Relaxed structures from a DFT study of these cases:
- Ta (Im-3m)
- pseudomorphic Ta on Al(110)

They can include metastable forms and reference structures, such as a clean host or a free molecule. Learned potentials proposed many of the starting structures, and made any amorphous part.

Whole layers (Al11Ta, net moment 0.6 μB), relaxed in r2SCAN+rVV10 with the first 3 atoms held:
12
Lattice="2.821 0 0 0 3.9895 0 0 0 36.1" pbc="T T F"
Al 0 0 2
Al 1.411 1.995 3.411
Al 0 0 4.821
Al 1.411 1.995 6.21
Al 0 0 7.636
Al 1.411 1.995 9.063
Al 0 0 10.475
Al 1.411 1.995 11.878
Al 0 0 13.28
Al 1.411 1.995 14.706
Al 0 0 16.148
Ta 1.411 1.995 17.41

Whole layers (Al11Ta), relaxed in PBEsol with the first 3 atoms held:
12
Lattice="2.8386 0 0 0 4.0143 0 0 0 36.3245" pbc="T T F"
Al 0 0 2.012
Al 1.419 2.007 3.432
Al 0 0 4.851
Al 1.419 2.007 6.25
Al 0 0 7.684
Al 1.419 2.007 9.122
Al 0 0 10.54
Al 1.419 2.007 11.947
Al 0 0 13.36
Al 1.419 2.007 14.791
Al 0 0 16.255
Ta 1.419 2.007 17.476

Whole layers (Al11Ta), relaxed in rev-vdW-DF2 with the first 3 atoms held:
12
Lattice="2.8594 0 0 0 4.0438 0 0 0 36.5913" pbc="T T F"
Al 0 0 2.027
Al 1.43 2.022 3.457
Al 0 0 4.887
Al 1.43 2.022 6.291
Al 0 0 7.734
Al 1.43 2.022 9.183
Al 0 0 10.61
Al 1.43 2.022 12.022
Al 0 0 13.442
Al 1.43 2.022 14.876
Al 0 0 16.359
Ta 1.43 2.022 17.569

Whole layers (Al11Ta, net moment 0.4 μB), relaxed in RPBE with the first 3 atoms held:
12
Lattice="2.8748 0 0 0 4.0656 0 0 0 36.7888" pbc="T T F"
Al 0 0 2.038
Al 1.437 2.033 3.476
Al 0 0 4.913
Al 1.437 2.033 6.327
Al 0 0 7.776
Al 1.437 2.033 9.232
Al 0 0 10.667
Al 1.437 2.033 12.091
Al 0 0 13.519
Al 1.437 2.033 14.964
Al 0 0 16.45
Ta 1.437 2.033 17.686

Whole layers (Al11Ta2), relaxed in PBEsol with the first 3 atoms held:
13
Lattice="2.8386 0 0 0 4.0143 0 0 0 36.3245" pbc="T T F"
Al 0 0 2.012
Al 1.419 2.007 3.432
Al 0 0 4.851
Al 1.419 2.007 6.251
Al 0 0 7.679
Al 1.419 2.007 9.104
Al 0 0 10.521
Al 1.419 2.007 11.938
Al 0 0 13.354
Al 1.419 2.007 14.763
Al 0 0 16.189
Ta 1.419 2.007 17.592
Ta 0 0 19.008

Whole layers (Al11Ta2), relaxed in rev-vdW-DF2 with the first 3 atoms held:
13
Lattice="2.8594 0 0 0 4.0438 0 0 0 36.5913" pbc="T T F"
Al 0 0 2.027
Al 1.43 2.022 3.457
Al 0 0 4.887
Al 1.43 2.022 6.293
Al 0 0 7.73
Al 1.43 2.022 9.165
Al 0 0 10.591
Al 1.43 2.022 12.015
Al 0 0 13.439
Al 1.43 2.022 14.85
Al 0 0 16.281
Ta 1.43 2.022 17.691
Ta 0 0 19.111

Whole layers (Al11Ta2, net moment 0.5 μB), relaxed in RPBE with the first 3 atoms held:
13
Lattice="2.8748 0 0 0 4.0656 0 0 0 36.7888" pbc="T T F"
Al 0 0 2.038
Al 1.437 2.033 3.476
Al 0 0 4.913
Al 1.437 2.033 6.33
Al 0 0 7.776
Al 1.437 2.033 9.22
Al 0 0 10.654
Al 1.437 2.033 12.088
Al 0 0 13.523
Al 1.437 2.033 14.947
Al 0 0 16.394
Ta 1.437 2.033 17.814
Ta 0 0 19.266

Whole layers (Al11Ta2, net moment 0.6 μB), relaxed in r2SCAN+rVV10 with the first 3 atoms held:
13
Lattice="2.821 0 0 0 3.9895 0 0 0 36.1" pbc="T T F"
Al 0 0 2
Al 1.411 1.995 3.411
Al 0 0 4.821
Al 1.411 1.995 6.215
Al 0 0 7.639
Al 1.411 1.995 9.059
Al 0 0 10.47
Al 1.411 1.995 11.883
Al 0 0 13.293
Al 1.411 1.995 14.702
Al 0 0 16.128
Ta 1.411 1.995 17.529
Ta 0 0 19.006

Whole layers (Al11Ta2, net moment 0.7 μB), relaxed in r2SCAN+rVV10 with the first 3 atoms held:
13
Lattice="2.821 0 0 0 3.9895 0 0 0 36.1" pbc="T T F"
Al 0 0 2
Al 1.411 1.995 3.411
Al 0 0 4.821
Al 1.411 1.995 6.215
Al 0 0 7.64
Al 1.411 1.995 9.071
Al 0 0 10.485
Al 1.411 1.995 11.89
Al 0 0 13.302
Al 1.411 1.995 14.716
Al 0 0 16.26
Ta 1.411 1.995 17.449
Ta 1.411 0 19.211

Whole layers (Al11Ta2, net moment 0.7 μB), relaxed in r2SCAN+rVV10 with the first 3 atoms held:
13
Lattice="2.821 0 0 0 3.9895 0 0 0 36.1" pbc="T T F"
Al 0 0 2
Al 1.411 1.995 3.411
Al 0 0 4.821
Al 1.411 1.995 6.224
Al 0 0 7.646
Al 1.411 1.995 9.075
Al 0 0 10.471
Al 1.411 1.995 11.918
Al 0 0 13.286
Al 1.411 1.995 14.837
Al 0 0 15.984
Ta 0 1.995 17.68
Ta 1.411 0 19.125

Whole layers (Al11Ta2, net moment 0.3 μB), relaxed in r2SCAN+rVV10 with the first 3 atoms held:
13
Lattice="2.821 0 0 0 3.9895 0 0 0 36.1" pbc="T T F"
Al 0 0 2
Al 1.411 1.995 3.411
Al 0 0 4.821
Al 1.411 1.995 6.226
Al 0 0 7.652
Al 1.411 1.995 9.081
Al 0 0 10.482
Al 1.411 1.995 11.931
Al 0 0 13.288
Al 1.411 1.995 14.871
Al 0 0 15.979
Ta 0 1.995 17.603
Ta 0 0 19.361

Whole layers (Al11Ta3), relaxed in PBEsol with the first 3 atoms held:
14
Lattice="2.8386 0 0 0 4.0143 0 0 0 36.3245" pbc="T T F"
Al 0 0 2.012
Al 1.419 2.007 3.432
Al 0 0 4.851
Al 1.419 2.007 6.259
Al 0 0 7.692
Al 1.42 2.007 9.127
Al 0 0 10.544
Al 1.42 2.007 11.961
Al 0 0 13.385
Al 1.419 2.007 14.813
Al 0 0 16.281
Ta 1.419 2.007 17.627
Ta 0 0 19.222
Ta 1.419 2.007 20.621

Whole layers (Al11Ta3), relaxed in rev-vdW-DF2 with the first 3 atoms held:
14
Lattice="2.8594 0 0 0 4.0438 0 0 0 36.5913" pbc="T T F"
Al 0 0 2.027
Al 1.43 2.022 3.457
Al 0 0 4.887
Al 1.43 2.022 6.302
Al 0 0 7.745
Al 1.43 2.022 9.191
Al 0 0 10.616
Al 1.43 2.022 12.04
Al 0 0 13.473
Al 1.43 2.022 14.907
Al 0 0 16.388
Ta 1.43 2.022 17.731
Ta 0 0 19.338
Ta 1.43 2.022 20.742

Whole layers (Al11Ta3), relaxed in RPBE with the first 3 atoms held:
14
Lattice="2.8748 0 0 0 4.0656 0 0 0 36.7888" pbc="T T F"
Al 0 0 2.038
Al 1.437 2.033 3.476
Al 0 0 4.913
Al 1.437 2.033 6.337
Al 0 0 7.788
Al 1.437 2.033 9.242
Al 0 0 10.676
Al 1.437 2.033 12.109
Al 0 0 13.55
Al 1.437 2.033 14.994
Al 0 0 16.485
Ta 1.437 2.033 17.846
Ta 0 0 19.475
Ta 1.437 2.033 20.901

Whole layers (Al11Ta3, net moment 0.4 μB), relaxed in r2SCAN+rVV10 with the first 3 atoms held:
14
Lattice="2.821 0 0 0 3.9895 0 0 0 36.1" pbc="T T F"
Al 0 0 2
Al 1.411 1.995 3.411
Al 0 0 4.821
Al 1.411 1.995 6.22
Al 0 0 7.649
Al 1.411 1.995 9.077
Al 0 0 10.487
Al 1.411 1.995 11.898
Al 0 0 13.311
Al 1.411 1.995 14.737
Al 0 0 16.189
Ta 1.411 1.995 17.555
Ta 0 0 19.168
Ta 1.41 1.995 20.62

Whole layers (Al11Ta3, net moment 0.6 μB), relaxed in r2SCAN+rVV10 with the first 3 atoms held:
14
Lattice="2.821 0 0 0 3.9895 0 0 0 36.1" pbc="T T F"
Al 0 0 2
Al 1.411 1.995 3.411
Al 0 0 4.821
Al 1.411 1.995 6.225
Al 0 0 7.65
Al 1.411 1.995 9.077
Al 0 0 10.49
Al 1.411 1.995 11.904
Al 0 0 13.318
Al 1.411 1.995 14.748
Al 0 0 16.161
Ta 1.411 1.995 17.599
Ta 0 0 19.081
Ta 0 1.995 20.789

Whole layers (Al11Ta3, net moment 0.5 μB), relaxed in r2SCAN+rVV10 with the first 3 atoms held:
14
Lattice="2.821 0 0 0 3.9895 0 0 0 36.1" pbc="T T F"
Al 0 0 2
Al 1.411 1.995 3.411
Al 0 0 4.821
Al 1.411 1.995 6.221
Al 0 0 7.651
Al 1.411 1.995 9.081
Al 0 0 10.491
Al 1.411 1.995 11.902
Al 0 0 13.323
Al 1.411 1.995 14.738
Al 0 0 16.245
Ta 1.411 1.995 17.518
Ta 1.411 0 19.299
Ta 0 1.995 20.692

Whole layers (Al11Ta3, net moment 0.6 μB), relaxed in r2SCAN+rVV10 with the first 3 atoms held:
14
Lattice="2.821 0 0 0 3.9895 0 0 0 36.1" pbc="T T F"
Al 0 0 2
Al 1.411 1.995 3.411
Al 0 0 4.821
Al 1.411 1.995 6.22
Al 0 0 7.648
Al 1.411 1.995 9.079
Al 0 0.001 10.493
Al 1.411 1.995 11.898
Al 0 0.001 13.322
Al 1.411 1.995 14.737
Al 0 0.001 16.269
Ta 1.411 1.996 17.519
Ta 1.411 0.001 19.224
Ta 1.411 1.995 20.911

Whole layers (Al11Ta3, net moment 0.6 μB), relaxed in r2SCAN+rVV10 with the first 3 atoms held:
14
Lattice="2.821 0 0 0 3.9895 0 0 0 36.1" pbc="T T F"
Al 0 0 2
Al 1.411 1.995 3.411
Al 0 0 4.821
Al 1.411 1.995 6.225
Al 0 0 7.649
Al 1.411 1.995 9.077
Al 0 0 10.476
Al 1.411 1.994 11.925
Al 0 0 13.278
Al 1.411 1.994 14.881
Al 0 3.989 15.969
Ta 0 1.994 17.657
Ta 1.411 3.989 19.226
Ta 0 1.994 20.706

Whole layers (Al11Ta3), relaxed in r2SCAN+rVV10 with the first 3 atoms held:
14
Lattice="2.821 0 0 0 3.9895 0 0 0 36.1" pbc="T T F"
Al 0 0 2
Al 1.411 1.995 3.411
Al 0 0 4.821
Al 1.411 1.995 6.231
Al 0 0 7.654
Al 1.411 1.995 9.087
Al 0 0 10.489
Al 1.411 1.995 11.939
Al 0 0 13.301
Al 1.411 1.994 14.901
Al 0 3.989 16.003
Ta 0 1.994 17.694
Ta 1.411 3.989 19.079
Ta 1.411 1.994 20.801

Whole layers (Al11Ta3, net moment 0.5 μB), relaxed in r2SCAN+rVV10 with the first 3 atoms held:
14
Lattice="2.821 0 0 0 3.9895 0 0 0 36.1" pbc="T T F"
Al 0 0 2
Al 1.411 1.995 3.411
Al 0 0 4.821
Al 1.411 1.995 6.226
Al 0 0 7.651
Al 1.411 1.994 9.081
Al 0 3.989 10.477
Al 1.411 1.994 11.932
Al 0 3.989 13.282
Al 1.411 1.994 14.881
Al 0 3.989 15.968
Ta 0 1.994 17.615
Ta 0 3.989 19.373
Ta 1.411 1.994 20.737

Whole layers (Al11Ta3, net moment 0.5 μB), relaxed in r2SCAN+rVV10 with the first 3 atoms held:
14
Lattice="2.821 0 0 0 3.9895 0 0 0 36.1" pbc="T T F"
Al 0 0 2
Al 1.411 1.995 3.411
Al 0 0 4.821
Al 1.411 1.995 6.233
Al 0 0 7.659
Al 1.411 1.995 9.095
Al 0 0 10.498
Al 1.411 1.995 11.95
Al 0 0 13.315
Al 1.411 1.995 14.914
Al 0 0 16.011
Ta 0 1.995 17.663
Ta 0 0 19.335
Ta 0 1.995 21.009

Whole layers (Al11Ta), relaxed in r2SCAN+rVV10 with the first 3 atoms held:
12
Lattice="2.821 0 0 0 3.9895 0 0 0 36.1" pbc="T T F"
Al 0 0 2
Al 1.411 1.995 3.411
Al 0 0 4.821
Al 1.411 1.995 6.211
Al 0 0 7.631
Al 1.411 1.995 9.047
Al 0 0 10.459
Al 1.411 1.995 11.855
Al 0 0 13.279
Al 1.411 1.995 14.669
Ta 0 0 16.062
Al 1.411 1.995 17.36

Whole layers (Al11Ta), relaxed in PBEsol with the first 3 atoms held:
12
Lattice="2.8386 0 0 0 4.0143 0 0 0 36.3245" pbc="T T F"
Al 0 0 2.012
Al 1.419 2.007 3.432
Al 0 0 4.851
Al 1.419 2.007 6.244
Al 0 0 7.667
Al 1.419 2.007 9.086
Al 0 0 10.502
Al 1.419 2.007 11.899
Al 0 0 13.322
Al 1.419 2.007 14.716
Ta 0 0 16.094
Al 1.419 2.007 17.383

Whole layers (Al11Ta), relaxed in rev-vdW-DF2 with the first 3 atoms held:
12
Lattice="2.8594 0 0 0 4.0438 0 0 0 36.5913" pbc="T T F"
Al 0 0 2.027
Al 1.43 2.022 3.457
Al 0 0 4.887
Al 1.43 2.022 6.286
Al 0 0 7.718
Al 1.43 2.022 9.148
Al 0 0 10.574
Al 1.43 2.022 11.975
Al 0 0 13.403
Al 1.43 2.022 14.803
Ta 0 0 16.183
Al 1.43 2.022 17.483

Whole layers (Al11Ta), relaxed in RPBE with the first 3 atoms held:
12
Lattice="2.8748 0 0 0 4.0656 0 0 0 36.7888" pbc="T T F"
Al 0 0 2.038
Al 1.437 2.033 3.476
Al 0 0 4.913
Al 1.437 2.033 6.323
Al 0 0 7.762
Al 1.437 2.033 9.199
Al 0 0 10.633
Al 1.437 2.033 12.045
Al 0 0 13.483
Al 1.437 2.033 14.895
Ta 0 0 16.295
Al 1.437 2.033 17.598
